Relaxed structures from a DFT study of an O vacancy near the interface of amorphous HfO2 on amorphous In3GaZn2O8

They can include metastable forms and reference structures, such as a clean host or a free molecule. Learned potentials proposed many of the starting structures, and made any amorphous part.

A reaction's end (Ga10HHf40In30O159Zn20, charge +1), relaxed in r2SCAN:
260
Lattice="11 0 0 0 11 0 0 0 26.6804" pbc="T T T"
O 5.169 3.274 0.045
In 1.704 9.308 0.265
O 4.314 5.774 0.421
O 5.086 10.955 0.492
Ga 0.793 4.074 0.736
O 3.447 8.29 0.729
In 9.701 1.679 0.787
O 10.431 5.359 0.936
Zn 4.854 1.737 1.148
O 0.447 7.762 1.1
O 7.094 5.358 1.385
H 7.097 2.449 1.506
Zn 6.976 7.422 1.506
O 7.431 9.68 1.507
O 8.916 7.363 1.647
Zn 5.42 4.469 1.655
In 9.608 9.388 1.803
O 0.66 10.223 1.905
O 0.384 2.653 1.969
O 1.879 5.022 2
In 4.839 9.506 1.967
In 1.73 0.995 2.218
In 3.519 6.605 2.162
O 6.585 2.202 2.293
Ga 0.613 6.404 2.381
O 9.269 0.479 2.466
O 3.5 2.108 2.528
In 8.824 4.865 2.46
Zn 7.277 0.291 2.554
O 5.347 7.617 2.744
O 3.065 10.368 2.958
Zn 3.068 3.831 3.344
O 4.597 5.037 3.316
O 1.966 7.291 3.356
O 5.705 10.704 3.591
O 10.466 5.824 3.694
In 1.465 9.213 3.737
Zn 4.121 0.748 3.95
Zn 7.82 2.611 3.934
O 10.226 9.124 3.905
In 0.04 3.524 4.067
O 0.713 1.293 4.262
O 7.873 5.642 4.271
In 9.926 0.177 4.525
In 5.755 6.526 4.605
In 9.194 7.367 4.61
O 7.951 0.734 4.83
O 1.907 3.956 4.843
O 7.236 8.105 4.8
In 6.593 9.911 5.37
O 3.467 1.351 5.575
O 6.996 3.115 5.645
O 9.731 3.593 5.641
O 3.813 6.929 5.632
O 1.822 9.331 5.78
Ga 8.018 4.676 5.892
In 1.514 1.118 6.281
In 2.603 5.305 6.275
O 6.263 5.522 6.369
O 4.716 9.719 6.373
O 10.617 0.051 6.509
O 9.856 7.917 6.514
Ga 3.329 8.469 6.529
In 7.609 1.458 6.898
Zn 5.459 3.587 6.904
Ga 4.242 0.413 6.993
Zn 0.261 9.155 6.97
O 7.487 10.386 7.184
O 5.566 1.581 7.434
O 3.802 4.257 7.544
O 8.798 5.299 7.457
O 0.967 5.528 7.475
In 10.547 3.962 7.692
O 2.696 0.284 7.944
O 0.818 2.242 7.939
Ga 9.119 7.05 7.925
O 9.039 2.319 8.075
Zn 6.31 6.079 8.182
O 2.812 8.072 8.255
In 10.261 0.568 8.574
O 7.509 7.57 8.723
O 6.315 4.084 8.808
O 0.454 9.752 8.84
Zn 1.439 6.715 8.984
In 7.013 9.694 9.088
O 10.383 7.016 9.277
Zn 2.099 1.924 9.379
Zn 5.421 1.324 9.462
In 2.588 9.768 9.537
In 4.298 4.454 9.6
O 4.968 10.383 9.57
O 7.282 1.191 9.726
O 9.03 10.026 9.736
In 7.992 3.348 9.765
O 10.025 4.228 9.805
O 5.255 6.429 9.836
O 3.964 2.429 9.889
O 2.624 5.653 10.244
Ga 10.481 8.79 10.255
O 10.415 1.197 10.526
O 1.314 8.035 10.699
O 2.293 0.437 10.754
Ga 9.783 5.899 10.78
In 6.999 7.066 10.999
In 3.749 7.187 11.126
O 1.641 2.956 11.199
O 7.988 5.255 11.166
O 6.635 9.094 11.163
In 8.52 0.558 11.275
O 9.153 7.655 11.334
In 10.591 3.027 11.601
O 3.535 9.153 11.587
Ga 5.139 10.125 11.555
O 8.482 2.689 11.782
Zn 0.746 0.378 11.859
In 3.545 1.91 11.937
O 4.053 4.079 12.074
In 2.017 4.787 12.115
O 10.786 9.687 12.082
O 5.422 0.885 12.224
O 10.855 5.236 12.182
O 5.391 6.762 12.545
In 1.332 8.348 12.789
Zn 8.049 4.218 12.909
In 9.122 8.785 13.111
O 8.056 10.683 13.056
O 10.81 1.505 13.164
O 2.583 6.597 13.185
Ga 4.984 5.097 13.258
O 2.606 0.992 13.58
O 5.201 9.849 13.674
O 6.394 4.089 13.799
O 10.708 7.501 13.883
O 1.227 3.932 13.966
Zn 5.869 8.045 13.987
O 7.718 7.684 14.074
Hf 6.357 0.414 14.218
Zn 3.38 10.362 14.336
O 9.191 4.601 14.422
Hf 10.972 5.589 14.39
Zn 9.777 0.719 14.688
Hf 1.183 2.032 14.697
O 2.235 8.766 14.685
O 4.311 5.29 14.994
O 5.2 1.927 15.096
Hf 3.144 6.984 15.345
O 8.077 0.442 15.403
O 0.483 10.947 15.388
Zn 8.288 6.697 15.567
O 10.432 2.43 15.669
O 4.9 7.971 15.678
Hf 5.816 3.893 15.77
O 1.492 5.92 15.844
O 2.466 2.371 16.234
O 5.855 10.755 16.18
O 10.004 5.949 16.273
O 3.121 10.713 16.291
O 7.48 2.806 16.387
Hf 9.254 3.86 16.438
O 6.947 5.446 16.39
Hf 1.367 9.734 16.659
Hf 4.344 1.198 16.845
O 7.65 7.937 17.05
Hf 5.825 8.932 17.201
Hf 7.8 0.92 17.324
O 2.53 7.822 17.308
O 4.652 3.414 17.352
O 10.817 8.286 17.373
O 0.156 4.113 17.602
Hf 0.657 6.414 17.669
O 9.495 10.679 17.657
Hf 2.042 3.315 17.918
O 9.261 2.079 18.236
O 8.63 4.641 18.231
O 5.953 1.274 18.315
Hf 9.056 8.803 18.328
Hf 7.081 6.019 18.352
O 5.312 7.383 18.43
O 4.499 9.897 18.535
O 7.24 10.025 18.521
O 1.314 10.657 18.475
O 3.379 1.873 18.681
O 2.203 5.184 18.735
O 0.916 2.127 19.124
Hf 10.507 0.554 19.218
Hf 3.59 8.135 19.324
Hf 5.249 2.998 19.43
Hf 10.067 3.669 19.427
O 5.981 4.823 19.364
O 10.69 5.864 19.52
O 8.36 7.185 19.491
O 1.477 7.704 19.737
O 10.029 9.472 19.997
Hf 5.927 10.698 20.034
Hf 2.528 0.648 20.082
O 6.848 2.454 20.491
O 4.546 1.038 20.731
O 9.846 1.923 20.688
O 8.752 4.501 20.748
Hf 1.534 5.767 20.652
O 3.621 6.604 20.674
O 2.748 9.678 20.729
O 5.142 9.049 20.933
O 0.664 0.166 21.001
O 0.51 3.973 21.039
O 4.287 3.681 21.137
Hf 9.311 6.352 21.139
Hf 0.726 9.056 21.183
O 7.373 10.704 21.377
O 2.327 1.902 21.717
O 0.117 6.957 21.908
Hf 7.503 3.494 21.974
Hf 0.338 2.119 22.057
O 8.025 7.622 22.078
Hf 4.4 5.479 22.193
O 6.412 5.203 22.371
Hf 4.174 2.139 22.634
O 2.276 5.617 22.557
Hf 3.941 9.098 22.572
Hf 8.216 9.538 22.639
O 1.99 8.527 22.822
O 10.238 9.374 22.776
O 4.181 0.01 23.107
O 8.845 5.38 23.105
O 6.22 2.354 23.242
O 8.959 2.598 23.215
O 4.875 7.332 23.278
O 4.08 4.045 23.638
O 0.648 0.648 23.718
Hf 7.202 6.635 23.748
O 0.506 3.231 23.789
Hf 1.364 6.848 23.845
O 7.238 8.697 24.238
O 8.66 10.918 24.215
Hf 9.8 4.168 24.464
Hf 7.586 1.683 24.606
O 3.295 1.859 24.585
Hf 10.542 10.206 24.644
O 3.786 9.157 24.84
O 6.154 0.215 24.917
O 10.926 5.89 24.929
O 5.747 5.771 25.053
O 2.84 6.263 25.08
Hf 4.144 0.085 25.232
O 0.599 8.486 25.237
Hf 1.254 1.86 25.256
O 8.082 3.506 25.424
O 8.355 6.39 25.474
Hf 3.853 4.342 25.591
Hf 4.509 7.39 25.638
O 10.636 3.076 26.15
Hf 7.278 9.9 26.086
O 10.918 0.502 26.179
Zn 7.099 4.941 26.203
O 9.289 9.166 26.212
O 2.164 3.52 26.292
Hf 10.009 7.109 26.397
O 2.424 0.309 26.47
O 7.949 0.98 26.573
O 6.07 8.284 26.591

A reaction's end (Ga10HHf40In30O159Zn20, charge +1), relaxed in r2SCAN:
260
Lattice="11 0 0 0 11 0 0 0 26.6804" pbc="T T T"
O 4.315 5.79 0.336
In 1.704 9.309 0.265
O 5.061 0.096 0.541
O 3.444 8.306 0.729
In 9.58 1.875 0.815
Ga 0.858 4.119 0.751
O 10.578 5.475 0.907
Zn 5.066 1.956 1.139
O 0.385 7.865 1.149
O 6.975 5.392 1.379
Zn 6.907 7.449 1.446
O 7.466 9.704 1.476
O 8.863 7.364 1.617
In 9.601 9.464 1.794
H 8.933 3.402 1.882
In 4.823 9.556 1.94
O 0.648 10.301 1.888
In 1.848 1.019 2.001
O 0.481 2.693 1.976
O 1.943 5.064 2.03
In 3.631 6.561 2.117
Zn 7.191 0.472 2.232
In 8.878 5.238 2.257
Ga 0.7 6.479 2.389
O 9.195 0.592 2.496
O 3.559 2.188 2.459
Zn 5.993 4.224 2.5
O 6.513 2.38 2.556
O 5.352 7.672 2.759
O 3.083 10.444 2.927
Zn 3.081 3.853 3.316
O 2.061 7.373 3.308
O 4.607 5.079 3.475
O 5.77 10.756 3.513
O 10.476 5.864 3.65
In 1.477 9.292 3.681
Zn 4.201 0.846 3.869
O 10.22 9.158 3.881
In 0.145 3.407 3.996
Zn 7.648 2.343 4.116
O 7.787 5.592 4.11
O 0.744 1.268 4.266
In 9.91 0.23 4.507
In 5.749 6.626 4.648
In 9.213 7.377 4.59
O 9.28 3.292 4.759
O 1.916 3.986 4.841
O 7.283 8.108 4.813
O 7.954 0.625 5.042
In 6.622 9.938 5.303
O 3.513 1.337 5.543
Ga 7.976 4.609 5.725
O 3.82 6.945 5.663
O 1.818 9.392 5.75
O 6.933 3.06 5.825
In 1.561 0.997 6.235
In 2.659 5.301 6.271
O 6.376 5.589 6.348
O 4.727 9.699 6.302
O 10.619 0.034 6.507
O 9.891 7.881 6.492
Ga 3.31 8.501 6.501
Ga 4.272 0.38 6.948
Zn 0.25 9.149 6.944
Zn 5.455 3.535 6.973
In 7.589 1.373 7.085
O 9.087 5.185 7.104
O 7.397 10.291 7.239
O 5.534 1.538 7.514
O 1.041 5.488 7.504
O 3.864 4.316 7.581
Ga 9.18 6.903 7.845
O 2.735 0.236 7.929
O 0.898 2.212 7.898
In 10.685 3.94 7.86
O 9.142 2.357 8.004
Zn 6.254 6.069 8.164
O 2.805 8.075 8.225
In 10.308 0.561 8.558
O 7.596 7.412 8.709
O 6.351 4.113 8.834
O 0.457 9.73 8.828
Zn 1.473 6.718 8.994
In 7.024 9.519 9.085
O 10.397 6.948 9.247
Zn 2.162 1.883 9.35
Zn 5.435 1.237 9.51
In 2.602 9.737 9.537
O 5.002 10.315 9.603
O 7.336 1.265 9.652
In 4.329 4.438 9.652
O 9.02 10.011 9.722
In 8.009 3.348 9.787
O 10.019 4.223 9.836
O 5.262 6.442 9.845
O 4 2.405 9.898
Ga 10.477 8.769 10.227
O 2.642 5.639 10.253
O 10.417 1.2 10.506
O 2.301 0.416 10.736
O 1.306 8.017 10.68
Ga 9.8 5.904 10.802
In 7.004 6.998 11.038
In 8.516 0.54 11.236
O 1.644 2.941 11.175
O 8.017 5.223 11.203
In 3.755 7.164 11.164
O 6.652 9.025 11.169
O 9.17 7.647 11.311
O 3.529 9.133 11.599
Ga 5.157 10.077 11.574
In 10.603 3.003 11.651
Zn 0.748 0.361 11.835
O 8.493 2.658 11.797
In 3.553 1.886 11.935
O 4.069 4.064 12.067
In 2.025 4.762 12.116
O 10.788 9.675 12.056
O 5.445 0.864 12.187
O 10.869 5.22 12.181
O 5.396 6.739 12.564
In 1.334 8.341 12.777
Zn 8.054 4.176 12.936
O 8.049 10.673 13.025
In 9.125 8.784 13.092
O 10.825 1.47 13.162
O 2.584 6.581 13.168
Ga 4.979 5.078 13.277
O 2.622 0.978 13.574
O 5.217 9.84 13.662
O 6.391 4.072 13.804
O 10.708 7.491 13.86
O 1.222 3.902 13.952
O 7.73 7.653 14.04
Zn 5.884 8.034 14.005
Hf 6.363 0.421 14.215
Zn 3.39 10.347 14.338
O 9.215 4.568 14.419
Hf 10.981 5.582 14.385
Zn 9.79 0.702 14.701
Hf 1.194 2.004 14.706
O 2.245 8.758 14.659
O 4.305 5.287 15.001
O 5.199 1.927 15.091
O 8.077 0.447 15.387
Hf 3.141 6.993 15.352
O 0.495 10.932 15.38
Zn 8.292 6.711 15.573
O 10.444 2.41 15.674
O 4.902 7.975 15.678
Hf 5.818 3.898 15.784
O 1.493 5.907 15.828
O 2.471 2.374 16.23
O 5.859 10.761 16.169
O 10.005 5.956 16.252
O 3.122 10.712 16.285
O 7.485 2.812 16.379
Hf 9.267 3.855 16.437
O 6.935 5.466 16.381
Hf 1.373 9.732 16.681
Hf 4.341 1.202 16.848
O 7.652 7.96 17.034
Hf 5.821 8.945 17.205
Hf 7.794 0.929 17.319
O 2.507 7.832 17.275
O 4.649 3.418 17.351
O 10.808 8.297 17.371
O 0.15 4.122 17.59
Hf 0.653 6.424 17.654
O 9.489 10.7 17.651
Hf 2.037 3.33 17.91
O 9.249 2.099 18.236
O 8.632 4.665 18.211
O 5.949 1.287 18.311
Hf 7.079 6.032 18.349
Hf 9.049 8.823 18.328
O 5.316 7.403 18.435
O 4.5 9.921 18.524
O 7.233 10.041 18.52
O 1.297 10.68 18.472
O 3.369 1.886 18.674
O 2.196 5.198 18.716
O 0.905 2.151 19.121
Hf 10.492 0.582 19.221
Hf 5.239 3.01 19.442
Hf 10.057 3.699 19.429
O 5.989 4.824 19.35
Hf 3.615 8.167 19.376
O 10.688 5.894 19.498
O 8.348 7.209 19.485
O 1.501 7.739 19.737
O 10.018 9.502 19.992
Hf 5.911 10.724 20.036
Hf 2.507 0.688 20.09
O 6.836 2.448 20.496
Hf 1.536 5.799 20.636
O 4.526 1.061 20.729
O 9.828 1.962 20.694
O 8.725 4.528 20.732
O 3.633 6.596 20.659
O 2.728 9.726 20.736
O 5.093 9.065 20.919
O 0.64 0.203 21.002
O 0.493 4.012 21.03
O 4.295 3.713 21.143
Hf 9.302 6.376 21.134
Hf 0.711 9.092 21.183
O 7.343 10.688 21.386
O 2.304 1.948 21.709
O 0.109 7.007 21.875
Hf 7.489 3.507 21.975
Hf 0.319 2.163 22.065
O 8.029 7.634 22.09
Hf 4.401 5.518 22.223
O 6.415 5.226 22.393
O 2.261 5.655 22.536
Hf 4.148 2.176 22.648
Hf 3.909 9.166 22.596
Hf 8.208 9.545 22.658
O 1.964 8.594 22.825
O 10.224 9.423 22.791
O 4.187 0.065 23.122
O 8.868 5.401 23.083
O 6.19 2.383 23.245
O 8.904 2.638 23.254
O 4.796 7.396 23.286
O 4.042 4.081 23.638
O 0.624 0.695 23.716
O 0.452 3.278 23.795
Hf 7.268 6.609 23.806
Hf 1.359 6.894 23.818
O 8.619 10.944 24.238
O 7.276 8.667 24.27
Hf 9.745 4.234 24.517
Hf 7.522 1.721 24.645
O 3.222 1.87 24.564
Hf 10.518 10.278 24.666
O 6.128 0.199 24.911
O 10.932 5.949 24.894
O 3.74 9.237 24.872
O 5.765 5.828 25.017
O 2.806 6.331 25.051
Hf 1.194 1.936 25.25
O 0.586 8.537 25.242
Hf 4.13 0.156 25.273
O 8.082 3.509 25.488
O 8.415 6.298 25.505
Hf 3.879 4.346 25.613
Hf 4.482 7.414 25.597
Hf 7.29 9.911 26.061
O 10.823 0.63 26.174
O 10.662 3.193 26.181
O 9.297 9.189 26.211
O 2.213 3.504 26.339
Zn 6.793 4.698 26.289
Hf 10.043 7.163 26.346
O 5.314 3.186 26.377
O 2.37 0.359 26.522
O 7.89 0.969 26.613
O 6.015 8.362 26.591

A reaction's end (Ga10HHf40In30O159Zn20, charge +1), relaxed in r2SCAN:
260
Lattice="11 0 0 0 11 0 0 0 26.6804" pbc="T T T"
O 5.271 3.341 0.028
In 1.76 9.223 0.232
O 4.384 5.817 0.386
O 5.067 0.039 0.521
Ga 0.833 4.095 0.714
O 3.55 8.319 0.72
In 9.725 1.741 0.773
O 10.47 5.371 0.951
O 0.571 7.664 1.013
Zn 4.956 1.837 1.165
O 7.216 5.336 1.442
Zn 7.008 7.363 1.476
O 7.399 9.741 1.465
O 8.952 7.451 1.587
O 0.532 2.526 1.796
In 9.559 9.477 1.808
O 0.651 10.171 1.843
In 1.869 0.905 1.924
Zn 5.726 4.231 1.932
Zn 7.226 0.581 2.049
O 1.9 5.005 2.026
In 4.938 9.534 1.972
In 3.599 6.577 2.123
O 6.512 2.405 2.444
Ga 0.672 6.428 2.403
O 9.207 0.568 2.47
O 3.511 2.123 2.486
In 8.955 4.836 2.531
O 5.406 7.62 2.732
O 3.091 10.359 2.912
Zn 3.052 3.821 3.321
O 4.625 5.016 3.339
O 2.058 7.336 3.305
O 5.786 10.842 3.544
O 10.469 6.038 3.724
In 1.453 9.242 3.692
Zn 4.104 0.766 3.886
In 0.036 3.386 3.868
O 10.192 9.198 3.904
O 0.653 1.296 4.242
Zn 6.972 2.185 4.222
O 7.875 5.566 4.301
In 9.855 0.219 4.513
In 5.733 6.535 4.598
In 9.181 7.421 4.623
O 1.846 3.903 4.818
O 7.218 8.089 4.82
O 7.923 0.707 5.103
In 6.584 9.931 5.313
O 3.461 1.371 5.529
O 3.793 6.896 5.627
O 9.87 3.53 5.711
O 1.777 9.289 5.744
O 7.009 3.076 5.896
H 9.536 2.679 6.031
Ga 7.883 4.721 5.952
In 1.493 1.234 6.218
In 2.584 5.266 6.222
O 4.657 9.708 6.261
O 6.207 5.558 6.396
O 10.614 0.115 6.511
O 9.798 7.98 6.545
Ga 3.285 8.448 6.483
Ga 4.173 0.369 6.929
Zn 0.233 9.206 6.939
Zn 5.401 3.532 7.011
In 7.524 1.313 7.227
O 7.332 10.248 7.249
O 8.846 5.296 7.414
O 5.458 1.529 7.478
O 0.99 5.596 7.462
O 3.755 4.263 7.573
In 10.625 4.055 7.802
O 2.641 0.291 7.906
O 0.849 2.308 7.94
Ga 9.106 7.052 7.931
O 9.092 2.352 8.045
Zn 6.217 6.105 8.206
O 2.822 8.098 8.239
In 10.336 0.609 8.573
O 6.288 4.115 8.835
O 7.5 7.488 8.779
O 0.43 9.757 8.838
Zn 1.454 6.766 8.98
In 6.96 9.56 9.134
O 10.373 7.015 9.283
Zn 2.12 1.928 9.365
Zn 5.356 1.253 9.505
In 2.575 9.775 9.523
O 7.261 1.265 9.626
In 4.26 4.466 9.637
O 4.927 10.334 9.621
O 8.985 10.037 9.728
In 7.989 3.404 9.766
O 10.016 4.253 9.839
O 3.958 2.437 9.908
O 5.219 6.443 9.879
Ga 10.459 8.808 10.249
O 2.593 5.665 10.256
O 10.396 1.212 10.526
O 2.279 0.443 10.737
O 1.305 8.054 10.686
Ga 9.78 5.933 10.809
In 6.973 7.032 11.067
In 8.478 0.571 11.218
O 1.621 2.959 11.198
O 7.991 5.25 11.193
In 3.712 7.196 11.167
O 6.594 9.058 11.201
O 9.134 7.674 11.337
In 10.574 3.029 11.635
Ga 5.104 10.105 11.605
O 3.486 9.157 11.655
O 8.454 2.683 11.764
Zn 0.736 0.389 11.853
In 3.53 1.916 11.947
O 4.037 4.087 12.077
In 1.996 4.787 12.123
O 10.776 9.7 12.068
O 5.418 0.888 12.196
O 10.843 5.245 12.193
O 5.365 6.762 12.577
In 1.33 8.374 12.787
Zn 8.041 4.198 12.927
O 8.033 10.706 13.016
In 9.114 8.815 13.109
O 10.807 1.507 13.166
O 2.561 6.6 13.182
Ga 4.96 5.093 13.278
O 2.598 0.99 13.575
O 5.203 9.864 13.68
O 6.378 4.086 13.796
O 10.7 7.523 13.874
O 1.213 3.933 13.968
O 7.717 7.678 14.047
Zn 5.87 8.055 14.005
Hf 6.363 0.432 14.219
Zn 3.375 10.367 14.343
O 9.199 4.592 14.416
Hf 10.971 5.611 14.392
Zn 9.788 0.716 14.697
Hf 1.183 2.034 14.706
O 2.235 8.771 14.683
O 4.301 5.293 15.011
O 5.196 1.933 15.089
O 8.084 0.426 15.389
Hf 3.14 7 15.356
O 0.495 10.947 15.38
Zn 8.288 6.713 15.562
O 10.433 2.42 15.674
O 4.901 7.982 15.682
Hf 5.817 3.9 15.778
O 1.49 5.926 15.834
O 2.474 2.378 16.228
O 5.865 10.767 16.174
O 10.002 5.96 16.26
O 3.127 10.718 16.292
O 7.486 2.804 16.367
Hf 9.26 3.864 16.431
O 6.949 5.455 16.38
Hf 1.373 9.736 16.667
Hf 4.349 1.202 16.848
O 7.659 7.955 17.034
Hf 5.832 8.944 17.203
Hf 7.807 0.923 17.317
O 2.529 7.828 17.29
O 4.656 3.418 17.352
O 10.825 8.294 17.369
O 0.166 4.122 17.585
O 9.505 10.689 17.647
Hf 0.67 6.424 17.667
Hf 2.05 3.326 17.913
O 9.261 2.088 18.229
O 8.64 4.651 18.213
O 5.96 1.282 18.308
Hf 7.09 6.025 18.346
Hf 9.064 8.812 18.323
O 5.329 7.392 18.429
O 4.513 9.91 18.527
O 7.25 10.037 18.516
O 1.317 10.67 18.47
O 3.383 1.88 18.677
O 2.216 5.192 18.724
O 0.917 2.141 19.114
Hf 10.512 0.565 19.213
Hf 5.253 3.001 19.437
Hf 10.078 3.68 19.416
O 5.999 4.819 19.352
Hf 3.623 8.147 19.356
O 10.706 5.875 19.503
O 8.372 7.192 19.473
O 1.508 7.714 19.727
O 10.036 9.481 19.99
Hf 5.934 10.714 20.032
Hf 2.532 0.666 20.087
O 6.854 2.437 20.483
O 4.55 1.048 20.728
O 9.846 1.939 20.68
O 8.75 4.508 20.723
Hf 1.555 5.779 20.65
O 3.646 6.599 20.677
O 2.756 9.7 20.725
O 5.135 9.052 20.912
O 0.667 0.182 20.991
O 0.517 3.99 21.023
O 4.31 3.692 21.148
Hf 9.33 6.356 21.123
Hf 0.744 9.067 21.176
O 7.376 10.692 21.375
O 2.333 1.923 21.714
O 0.138 6.973 21.884
Hf 7.521 3.484 21.96
Hf 0.339 2.14 22.05
O 8.044 7.62 22.056
Hf 4.418 5.486 22.223
O 6.435 5.192 22.376
Hf 4.182 2.148 22.646
O 2.29 5.615 22.552
Hf 3.956 9.116 22.58
Hf 8.252 9.529 22.62
O 2.014 8.535 22.804
O 10.268 9.395 22.763
O 4.215 0.024 23.11
O 8.883 5.394 23.061
O 6.234 2.342 23.235
O 8.963 2.608 23.214
O 4.892 7.355 23.27
O 0.668 0.678 23.691
O 4.103 4.047 23.66
O 0.495 3.264 23.771
Hf 7.257 6.602 23.754
Hf 1.39 6.857 23.846
O 7.305 8.663 24.226
O 8.67 10.913 24.212
Hf 9.777 4.218 24.483
Hf 7.593 1.685 24.604
O 3.29 1.842 24.584
Hf 10.576 10.233 24.636
O 3.798 9.182 24.843
O 6.175 0.193 24.924
O 10.962 5.906 24.922
O 5.79 5.782 25.03
O 2.873 6.302 25.065
Hf 1.243 1.925 25.214
O 0.637 8.519 25.196
Hf 4.164 0.101 25.252
O 8.073 3.494 25.416
O 8.416 6.276 25.465
Hf 3.916 4.38 25.628
Hf 4.555 7.406 25.626
Hf 7.34 9.864 26.026
O 10.913 0.573 26.132
O 10.637 3.146 26.125
O 9.341 9.184 26.194
O 2.201 3.557 26.26
Zn 7.037 4.866 26.262
Hf 10.035 7.112 26.417
O 2.417 0.29 26.491
O 7.964 0.963 26.6
O 6.148 8.266 26.557
